Relaxed crystal structures

Ni2InGaO5 (P63/mmc), relaxed in r2SCAN+U:
{"group": "P6_3/mmc", "cell": {"a": 3.203, "c": 21.894}, "sites": [["Ni", "4f", "1/3", "2/3", 0.6254], ["In", "2a", 0, 0, 0], ["Ga", "2b", 0, 0, 0.25], ["O", "2c", "1/3", "2/3", 0.25], ["O", "4e", 0, 0, 0.1584], ["O", "4f", "1/3", "2/3", 0.0534]]}

Ni2InGaO5 (C2/m), relaxed in r2SCAN+U:
{"group": "C2/m", "cell": {"a": 21.435, "b": 3.112, "c": 5.985, "beta": 98.12}, "sites": [["Ga", "4i", 0.0545, 0.5, 0.7777], ["In", "4i", 0.095, 0, 0.2996], ["Ni", "4i", 0.2003, 0.5, 0.0864], ["Ni", "4i", 0.2024, 0.5, 0.6136], ["O", "4i", 0.0071, 0, 0.7529], ["O", "4i", 0.1018, 0.5, 0.0585], ["O", "4i", 0.1026, 0.5, 0.5468], ["O", "4i", 0.198, 0, 0.3533], ["O", "4i", 0.2059, 0, 0.849]]}

Ni2InGaO5 (Cmcm), relaxed in r2SCAN+U:
{"group": "Cmcm", "cell": {"a": 2.961, "b": 9.785, "c": 12.466}, "sites": [["Ga", "4a", 0, 0, 0], ["Ni", "8f", 0, 0.2669, 0.1071], ["In", "4c", 0, 0.5186, 0.25], ["O", "4c", 0, 0.1728, 0.25], ["O", "8f", 0, 0.3679, 0.542], ["O", "8f", 0, 0.0862, 0.6404]]}

NiInGaO4 (P4122), relaxed in r2SCAN+U:
{"group": "P4_122", "cell": {"a": 6.073, "c": 8.541}, "sites": [["Ni", "4a", 0, 0.2503, 0], ["Ga", "4b", 0.5, 0.248, 0], ["In", "4c", 0.2493, 0.2493, 0.375], ["O", "8d", 0.9684, 0.2597, 0.2426], ["O", "8d", 0.5239, 0.2602, 0.2329]]}

Ni2InGaO5 (P-1), relaxed in r2SCAN+U:
{"group": "P-1", "cell": {"a": 6.097, "b": 6.044, "c": 24.578, "alpha": 83.28, "beta": 89.91, "gamma": 120.22}, "sites": [["Ni", "1a", 0, 0, 0], ["In", "2i", 0.3244, 0.6545, 0.0305], ["O", "2i", 0.6609, 0.2976, 0.0558], ["O", "2i", 0.1162, 0.2653, 0.0548], ["O", "2i", 0.685, 0.8267, 0.0566], ["O", "2i", 0.1217, 0.812, 0.0535], ["Ni", "2i", 0.7975, 0.5987, 0.1026], ["In", "2i", 0.3054, 0.1062, 0.1034], ["Ga", "2i", 0.7972, 0.1083, 0.1018], ["O", "2i", 0.9429, 0.8964, 0.1547], ["O", "2i", 0.4723, 0.9125, 0.1528], ["O", "2i", 0.9329, 0.3786, 0.1511], ["O", "2i", 0.4622, 0.399, 0.1555], ["Ni", "2i", 0.6057, 0.202, 0.2021], ["Ni", "2i", 0.0991, 0.2006, 0.2019], ["Ni", "2i", 0.6015, 0.7002, 0.2024], ["Ni", "2i", 0.0968, 0.6957, 0.2026], ["O", "2i", 0.2446, 0.4949, 0.2498], ["O", "2i", 0.7455, 0.4827, 0.2526], ["O", "2i", 0.2708, 0.0217, 0.2505], ["O", "2i", 0.7553, 0.0217, 0.2515], ["Ni", "2i", 0.4005, 0.7983, 0.2988], ["Ga", "2i", 0.8935, 0.2906, 0.2996], ["Ga", "2i", 0.4007, 0.2895, 0.2993], ["O", "2i", 0.556, 0.1096, 0.3421], ["O", "2i", 0.0691, 0.1336, 0.3437], ["O", "2i", 0.5091, 0.5672, 0.3437], ["O", "2i", 0.0615, 0.5682, 0.3442], ["In", "2i", 0.8711, 0.7409, 0.3685], ["Ni", "2i", 0.2, 0.3977, 0.3994], ["In", "2i", 0.5289, 0.0566, 0.4272], ["O", "2i", 0.8415, 0.6829, 0.4549], ["O", "2i", 0.3336, 0.6666, 0.4547], ["O", "2i", 0.8863, 0.2249, 0.4543], ["O", "2i", 0.3394, 0.2247, 0.4544], ["Ni", "1b", 0, 0, 0.5], ["Ga", "1h", 0.5, 0.5, 0.5], ["Ga", "1g", 0, 0.5, 0.5]]}

Ni2InGaO5 (P2), relaxed in r2SCAN+U:
{"group": "P2", "cell": {"a": 6.035, "b": 6.036, "c": 21.546, "beta": 98.09}, "sites": [["Ni", "1a", 0, 0.25, 0], ["Ga", "1c", 0.5, 0.2476, 0], ["O", "2e", 0.2578, 0.0292, 0.9964], ["O", "2e", 0.2568, 0.4782, 0.9932], ["In", "2e", 0.2763, 0.7517, 0.0514], ["In", "2e", 0.3238, 0.2556, 0.1496], ["In", "2e", 0.8717, 0.2523, 0.2546], ["Ni", "2e", 0.8001, -0.0011, 0.1016], ["Ga", "2e", 0.8018, 0.5006, 0.1004], ["O", "2e", 0.0227, 0.7392, 0.1053], ["O", "2e", 0.5787, 0.7381, 0.1093], ["O", "2e", 0.0165, 0.259, 0.0968], ["O", "2e", 0.5702, 0.2596, 0.0931], ["Ni", "2e", 0.0975, 0.7454, 0.2031], ["Ga", "2e", 0.611, 0.7463, 0.2045], ["O", "2e", 0.3608, 0.9679, 0.2015], ["O", "2e", 0.3645, 0.5229, 0.2094], ["O", "2e", 0.8403, 0.9721, 0.1992], ["O", "2e", 0.838, 0.5188, 0.1943], ["In", "2e", 0.3959, 0.0002, 0.302], ["Ga", "2e", 0.3992, 0.5095, 0.3037], ["O", "2e", 0.6241, 0.2696, 0.3096], ["O", "2e", 0.1776, 0.2704, 0.3081], ["O", "2e", 0.6303, 0.7364, 0.2991], ["O", "2e", 0.1722, 0.7341, 0.3031], ["O", "2e", 0.4528, 0.0023, 0.4048], ["O", "2e", 0.4517, 0.5084, 0.4005], ["O", "2e", 0.9531, 0.005, 0.4064], ["O", "2e", 0.9551, 0.5033, 0.4111], ["Ni", "2e", 0.1927, 0.2546, 0.4029], ["Ni", "2e", 0.1871, 0.7535, 0.3992], ["Ni", "2e", 0.7085, 0.2543, 0.4034], ["Ni", "2e", 0.7136, 0.7542, 0.3986], ["Ni", "1b", 0, 0.0036, 0.5], ["Ga", "1b", 0, 0.5093, 0.5], ["Ni", "1d", 0.5, -0.0001, 0.5], ["Ni", "1d", 0.5, 0.5079, 0.5], ["O", "2e", 0.2477, 0.2633, 0.4997], ["O", "2e", 0.2461, 0.7466, 0.5004]]}

Ni2InGaO5 (P21/m), relaxed in r2SCAN+U:
{"group": "P2_1/m", "cell": {"a": 42.524, "b": 3.121, "c": 5.96, "beta": 89.05}, "sites": [["O", "2e", 0.0277, 0.75, 0.8775], ["O", "2e", 0.0239, 0.75, 0.3926], ["In", "2e", 0.029, 0.25, 0.6463], ["Ga", "2e", 0.0497, 0.75, 0.1368], ["O", "2e", 0.073, 0.25, 0.1467], ["O", "2e", 0.0801, 0.25, 0.6251], ["Ga", "2e", 0.1034, 0.75, 0.635], ["In", "2e", 0.124, 0.25, 0.1255], ["O", "2e", 0.1253, 0.75, 0.8944], ["O", "2e", 0.1292, 0.75, 0.3789], ["O", "2e", 0.1803, 0.25, 0.6498], ["O", "2e", 0.1771, 0.25, 0.1645], ["In", "2e", 0.1821, 0.75, 0.4186], ["Ga", "2e", 0.2025, 0.25, 0.9074], ["O", "2e", 0.2259, 0.75, 0.9143], ["O", "2e", 0.2331, 0.75, 0.4034], ["Ga", "2e", 0.2566, 0.25, 0.403], ["In", "2e", 0.277, 0.75, 0.9019], ["O", "2e", 0.2804, 0.25, 0.6574], ["O", "2e", 0.2808, 0.25, 0.145], ["O", "2e", 0.3283, 0.75, 0.8948], ["O", "2e", 0.3321, 0.75, 0.395], ["Ni", "2e", 0.33, 0.25, 0.6322], ["Ni", "2e", 0.3301, 0.25, 0.1582], ["O", "2e", 0.3784, 0.25, 0.6435], ["O", "2e", 0.3784, 0.25, 0.1352], ["Ni", "2e", 0.3782, 0.75, 0.8894], ["Ni", "2e", 0.379, 0.75, 0.3894], ["O", "2e", 0.427, 0.75, 0.8837], ["O", "2e", 0.4274, 0.75, 0.3836], ["Ni", "2e", 0.4271, 0.25, 0.6343], ["Ni", "2e", 0.4271, 0.25, 0.133], ["O", "2e", 0.4757, 0.25, 0.6281], ["O", "2e", 0.4757, 0.25, 0.1277], ["Ni", "2e", 0.4757, 0.75, 0.8779], ["Ni", "2e", 0.4758, 0.75, 0.3778]]}

Ni2InGaO5 (Pbam), relaxed in r2SCAN+U:
{"group": "Pbam", "cell": {"a": 9.826, "b": 12.501, "c": 2.952}, "sites": [["Ni", "2a", 0, 0, 0], ["Ni", "2d", 0, 0.5, 0.5], ["Ni", "4g", 0.976, 0.2882, 0], ["Ga", "4h", 0.2242, 0.1177, 0.5], ["In", "4g", 0.2531, 0.3698, 0], ["O", "4h", 0.3565, 0.4703, 0.5], ["O", "4h", 0.334, 0.2513, 0.5], ["O", "4h", 0.0929, 0.3601, 0.5], ["O", "4g", 0.3599, 0.0651, 0], ["O", "4g", 0.1003, 0.1514, 0]]}

Ni2InGaO5 (P21/c), relaxed in r2SCAN+U:
{"group": "P2_1/c", "cell": {"a": 5.097, "b": 12.491, "c": 5.91, "beta": 106.77}, "sites": [["Ni", "2a", 0, 0, 0], ["Ni", "2c", 0, 0, 0.5], ["Ga", "4e", 0.5259, 0.1055, 0.1333], ["Ni", "4e", 0.5312, 0.1064, 0.6319], ["In", "4e", 0.0262, 0.2513, 0.256], ["O", "4e", 0.3426, 0.2446, 0.0843], ["O", "4e", 0.7119, 0.5474, 0.1862], ["O", "4e", 0.7115, 0.5441, 0.6715], ["O", "4e", 0.186, 0.642, 0.0557], ["O", "4e", 0.1937, 0.6437, 0.5375]]}

Ni2InGaO5 (P-1), relaxed in r2SCAN+U:
{"group": "P-1", "cell": {"a": 10.916, "b": 6.157, "c": 5.967, "alpha": 89.74, "beta": 97.55, "gamma": 81.83}, "sites": [["Ga", "2i", 0.1059, 0.2327, 0.7808], ["Ga", "2i", 0.1108, 0.713, 0.7739], ["In", "2i", 0.1762, 0.9527, 0.2867], ["Ni", "2i", 0.1839, 0.4558, 0.2904], ["Ni", "2i", 0.396, 0.1572, 0.0943], ["Ni", "2i", 0.3943, 0.6464, 0.0893], ["In", "2i", 0.394, 0.157, 0.6122], ["Ni", "2i", 0.3971, 0.6479, 0.6077], ["O", "2i", 0.0208, 0.9936, 0.7575], ["O", "2i", 0.008, 0.5001, 0.7536], ["O", "2i", 0.2053, 0.2059, 0.0597], ["O", "2i", 0.2045, 0.6908, 0.0581], ["O", "2i", 0.1959, 0.2068, 0.5344], ["O", "2i", 0.2056, 0.6917, 0.537], ["O", "2i", 0.3947, 0.9014, 0.3505], ["O", "2i", 0.3994, 0.4018, 0.3517], ["O", "2i", 0.4136, 0.8933, 0.8541], ["O", "2i", 0.4148, 0.4021, 0.8561]]}

Ni2InGaO5 (C2/m), relaxed in r2SCAN+U:
{"group": "C2/m", "cell": {"a": 21.519, "b": 3.098, "c": 11.918, "beta": 97.75}, "sites": [["Ga", "4i", 0.0524, 0.5, 0.3964], ["Ga", "4i", 0.0548, 0.5, 0.8838], ["In", "4i", 0.0914, 0, 0.1517], ["Ni", "4i", 0.0891, 0, 0.6402], ["Ni", "4i", 0.1979, 0.5, 0.0489], ["Ni", "4i", 0.1971, 0.5, 0.5394], ["Ni", "4i", 0.1991, 0.5, 0.3117], ["In", "4i", 0.1975, 0.5, 0.7985], ["O", "4i", 0.0062, 0, 0.3746], ["O", "4i", 0.0079, 0, 0.8807], ["O", "4i", 0.1023, 0.5, 0.0281], ["O", "4i", 0.102, 0.5, 0.534], ["O", "4i", 0.1024, 0.5, 0.2754], ["O", "4i", 0.0989, 0.5, 0.7636], ["O", "4i", 0.1975, 0, 0.1741], ["O", "4i", 0.201, 0, 0.6738], ["O", "4i", 0.2073, 0, 0.4251], ["O", "4i", 0.2064, 0, 0.9287]]}

Ni2InGaO5 (P-1), relaxed in r2SCAN+U:
{"group": "P-1", "cell": {"a": 21.413, "b": 6.154, "c": 5.97, "alpha": 89.98, "beta": 89.86, "gamma": 90.07}, "sites": [["In", "1a", 0, 0, 0], ["In", "1g", 0, 0.5, 0.5], ["Ni", "1b", 0, 0, 0.5], ["Ni", "1c", 0, 0.5, 0], ["O", "2i", 0.0097, 0.2499, 0.2498], ["O", "2i", 0.0095, 0.7503, 0.2499], ["In", "2i", 0.1147, 0.251, 0.2489], ["Ni", "2i", 0.1089, 0.7501, 0.2491], ["O", "2i", 0.1012, 0.9935, 0.0068], ["O", "2i", 0.0975, 0.5055, 0.0076], ["O", "2i", 0.0978, 0.9955, 0.4903], ["O", "2i", 0.1008, 0.5072, 0.4917], ["Ga", "2i", 0.1475, 0.9913, 0.7431], ["Ga", "2i", 0.1472, 0.5098, 0.7542], ["O", "2i", 0.1914, 0.2512, 0.749], ["O", "2i", 0.1977, 0.7502, 0.7464], ["O", "2i", 0.2126, 0.252, 0.2518], ["O", "2i", 0.2056, 0.7475, 0.2483], ["Ga", "2i", 0.2547, 0.9903, 0.2521], ["Ga", "2i", 0.2577, 0.5104, 0.2448], ["In", "2i", 0.2898, 0.2546, 0.7397], ["Ni", "2i", 0.2936, 0.7482, 0.7419], ["O", "2i", 0.2993, 0.9942, 0.983], ["O", "2i", 0.3047, 0.5066, 0.9839], ["O", "2i", 0.3044, 0.9937, 0.5065], ["O", "2i", 0.3046, 0.5095, 0.5051], ["In", "2i", 0.3978, -0.0027, 0.0121], ["Ni", "2i", 0.4001, 0.5014, 0.0073], ["Ni", "2i", 0.4004, -0.0028, 0.4964], ["Ni", "2i", 0.3996, 0.5024, 0.4928], ["O", "2i", 0.399, 0.2509, 0.7484], ["O", "2i", 0.4004, 0.7488, 0.7487], ["O", "2i", 0.4071, 0.2534, 0.2547], ["O", "2i", 0.408, 0.745, 0.2554], ["Ni", "2i", 0.5013, 0.2558, 0.2553], ["Ni", "2i", 0.502, 0.744, 0.2555], ["O", "1d", 0.5, 0, 0], ["O", "1e", 0.5, 0.5, 0], ["O", "1f", 0.5, 0, 0.5], ["O", "1h", 0.5, 0.5, 0.5]]}

Ni2InGaO5 (P1), relaxed in r2SCAN+U:
{"group": "P1", "cell": {"a": 10.901, "b": 6.16, "c": 5.97, "alpha": 89.9, "beta": 97.93, "gamma": 81.9}, "sites": [["Ga", "1a", 0.107, 0.233, 0.781], ["Ga", "1a", 0.1061, 0.7148, 0.765], ["In", "1a", 0.1715, 0.9583, 0.292], ["Ni", "1a", 0.181, 0.4553, 0.2939], ["Ni", "1a", 0.4014, 0.1511, 0.0939], ["In", "1a", 0.3954, 0.6498, 0.0862], ["In", "1a", 0.4012, 0.1518, 0.6028], ["Ni", "1a", 0.4052, 0.648, 0.5989], ["O", "1a", 0.0205, 0.9957, 0.7504], ["O", "1a", 0.0076, 0.4982, 0.7481], ["O", "1a", 0.2075, 0.2044, 0.0613], ["O", "1a", 0.1976, 0.6943, 0.0568], ["O", "1a", 0.2001, 0.2082, 0.5381], ["O", "1a", 0.2083, 0.6928, 0.538], ["O", "1a", 0.3945, 0.9014, 0.3465], ["O", "1a", 0.3984, 0.4013, 0.3475], ["O", "1a", 0.4152, 0.896, 0.8467], ["O", "1a", 0.417, 0.3969, 0.8474], ["Ga", "1a", 0.8882, 0.7686, 0.2172], ["Ga", "1a", 0.8881, 0.2887, 0.2191], ["In", "1a", 0.8209, 0.0455, 0.7006], ["Ni", "1a", 0.8115, 0.5477, 0.6978], ["Ni", "1a", 0.6093, 0.8456, 0.9072], ["Ni", "1a", 0.6102, 0.3507, 0.9081], ["Ni", "1a", 0.609, 0.8462, 0.3899], ["Ni", "1a", 0.6078, 0.3508, 0.39], ["O", "1a", 0.9769, 0.0065, 0.2404], ["O", "1a", 0.9909, 0.5029, 0.2447], ["O", "1a", 0.7967, 0.7941, 0.9322], ["O", "1a", 0.7973, 0.3084, 0.9329], ["O", "1a", 0.7971, 0.7944, 0.4571], ["O", "1a", 0.7962, 0.3089, 0.4573], ["O", "1a", 0.606, 0.0984, 0.6435], ["O", "1a", 0.6005, 0.601, 0.6419], ["O", "1a", 0.5885, 0.1028, 0.148], ["O", "1a", 0.5938, 0.6027, 0.1488]]}

Ni2InGaO5 (P-1), relaxed in r2SCAN+U:
{"group": "P-1", "cell": {"a": 21.337, "b": 6.201, "c": 5.96, "alpha": 89.91, "beta": 89.21, "gamma": 89.95}, "sites": [["O", "2i", 0.055, 0.3744, 0.8788], ["O", "2i", 0.0537, 0.8747, 0.8794], ["O", "2i", 0.0484, 0.3758, 0.3936], ["O", "2i", 0.0475, 0.8742, 0.3931], ["In", "2i", 0.0586, 0.1241, 0.6469], ["In", "2i", 0.0572, 0.6253, 0.6479], ["Ga", "2i", 0.0995, 0.3803, 0.1372], ["Ga", "2i", 0.0985, 0.8694, 0.1366], ["O", "2i", 0.1435, 0.1237, 0.147], ["O", "2i", 0.1478, 0.6258, 0.1424], ["O", "2i", 0.1614, 0.1217, 0.6381], ["O", "2i", 0.159, 0.6263, 0.6341], ["Ga", "2i", 0.2056, 0.3776, 0.6385], ["Ga", "2i", 0.2087, 0.8697, 0.6307], ["In", "2i", 0.2417, 0.1199, 0.1258], ["Ni", "2i", 0.2442, 0.6266, 0.1281], ["O", "2i", 0.2551, 0.3807, 0.8924], ["O", "2i", 0.2554, 0.8657, 0.8906], ["O", "2i", 0.2507, 0.3797, 0.3678], ["O", "2i", 0.2561, 0.868, 0.3683], ["O", "2i", 0.3508, 0.1243, 0.1292], ["O", "2i", 0.3522, 0.626, 0.1292], ["O", "2i", 0.3582, 0.1219, 0.6357], ["O", "2i", 0.3589, 0.6297, 0.6364], ["In", "2i", 0.3495, 0.3779, 0.3927], ["Ni", "2i", 0.3513, 0.8734, 0.388], ["Ni", "2i", 0.3514, 0.378, 0.8781], ["Ni", "2i", 0.351, 0.8723, 0.8746], ["O", "2i", 0.4509, 0.3746, 0.8802], ["O", "2i", 0.4514, 0.8757, 0.8804], ["O", "2i", 0.4516, 0.3744, 0.3737], ["O", "2i", 0.4504, 0.8757, 0.374], ["Ni", "2i", 0.4506, 0.1221, 0.1236], ["Ni", "2i", 0.4511, 0.6281, 0.1238], ["Ni", "2i", 0.4525, 0.1217, 0.6311], ["Ni", "2i", 0.4526, 0.6289, 0.6312]]}

Ni2InGaO5 (P-1), relaxed in r2SCAN+U:
{"group": "P-1", "cell": {"a": 21.843, "b": 6.153, "c": 5.97, "alpha": 89.98, "beta": 81.98, "gamma": 81.98}, "sites": [["In", "1a", 0, 0, 0], ["In", "1g", 0, 0.5, 0.5], ["Ni", "1b", 0, 0, 0.5], ["Ni", "1c", 0, 0.5, 0], ["O", "2i", 0.0097, 0.245, 0.245], ["O", "2i", 0.0095, 0.7456, 0.2452], ["In", "2i", 0.1147, 0.1937, 0.1914], ["Ni", "2i", 0.1089, 0.6956, 0.1945], ["O", "2i", 0.1012, 0.9429, 0.9561], ["O", "2i", 0.0975, 0.4568, 0.9588], ["O", "2i", 0.0978, 0.9466, 0.4412], ["O", "2i", 0.1008, 0.4568, 0.4411], ["Ga", "2i", 0.1475, 0.9176, 0.6692], ["Ga", "2i", 0.1471, 0.4362, 0.6805], ["O", "2i", 0.1913, 0.1555, 0.6531], ["O", "2i", 0.1976, 0.6514, 0.6474], ["O", "2i", 0.2127, 0.1457, 0.1451], ["O", "2i", 0.2057, 0.6447, 0.1451], ["Ga", "2i", 0.2548, 0.8629, 0.1242], ["Ga", "2i", 0.2578, 0.3816, 0.1156], ["In", "2i", 0.2897, 0.1098, 0.5945], ["Ni", "2i", 0.2934, 0.6016, 0.5949], ["O", "2i", 0.2992, 0.8446, 0.8325], ["O", "2i", 0.3046, 0.3545, 0.8308], ["O", "2i", 0.3043, 0.8415, 0.3545], ["O", "2i", 0.3045, 0.3574, 0.3528], ["In", "2i", 0.3978, 0.7987, 0.8111], ["Ni", "2i", 0.4, 0.3013, 0.8054], ["Ni", "2i", 0.4003, 0.7973, 0.2967], ["Ni", "2i", 0.3996, 0.3024, 0.2939], ["O", "2i", 0.3995, 0.0514, 0.5479], ["O", "2i", 0.4011, 0.5481, 0.5475], ["O", "2i", 0.4063, 0.05, 0.0509], ["O", "2i", 0.4069, 0.5419, 0.0512], ["Ni", "1d", 0.5, 0, 0], ["Ni", "1e", 0.5, 0.5, 0], ["Ni", "1f", 0.5, 0, 0.5], ["Ni", "1h", 0.5, 0.5, 0.5], ["O", "2i", 0.5007, 0.7507, 0.7439], ["O", "2i", 0.5, 0.249, 0.7441]]}

NiInGaO4 (C2/c), relaxed in r2SCAN+U:
{"group": "C2/c", "cell": {"a": 6.209, "b": 17.189, "c": 5.991, "beta": 90.27}, "sites": [["Ni", "4c", 0.25, 0.25, 0], ["Ni", "4e", 0, 0.1149, 0.25], ["In", "4d", 0.25, 0.25, 0.5], ["In", "4e", 0, 0.6081, 0.25], ["Ga", "8f", 0.2401, 0.0676, 0.7564], ["O", "4e", 0, 0.2385, 0.25], ["O", "4e", 0, 0.4862, 0.25], ["O", "4e", 0, 0.7384, 0.25], ["O", "4e", 0, 0.9947, 0.25], ["O", "8f", 0.2437, 0.1244, 0.4917], ["O", "8f", 0.2445, 0.1289, 0.0099]]}

Ni2InGaO5 (P-1), relaxed in r2SCAN+U:
{"group": "P-1", "cell": {"a": 6.158, "b": 6.708, "c": 10.913, "alpha": 93.07, "beta": 98.08, "gamma": 117.18}, "sites": [["Ni", "2i", 0.1019, 0.4132, 0.1052], ["Ni", "2i", 0.1933, 0.7918, 0.6831], ["Ni", "2i", 0.3496, 0.8923, 0.1027], ["Ni", "2i", 0.3896, 0.5967, 0.8957], ["In", "2i", 0.1605, 0.1118, 0.8937], ["In", "2i", 0.3186, 0.2153, 0.3232], ["Ga", "2i", 0.1563, 0.2787, 0.6046], ["Ga", "2i", 0.331, 0.7244, 0.3876], ["O", "2i", 0.0257, 0.3515, 0.9143], ["O", "2i", 0.0681, 0.0337, 0.6953], ["O", "2i", 0.1302, 0.753, 0.4902], ["O", "2i", 0.1609, 0.4387, 0.2954], ["O", "2i", 0.2278, 0.149, 0.1046], ["O", "2i", 0.2778, 0.8519, 0.8985], ["O", "2i", 0.3189, 0.5565, 0.7053], ["O", "2i", 0.3874, 0.2646, 0.5196], ["O", "2i", 0.4348, 0.9623, 0.2938], ["O", "2i", 0.4613, 0.6418, 0.0859]]}
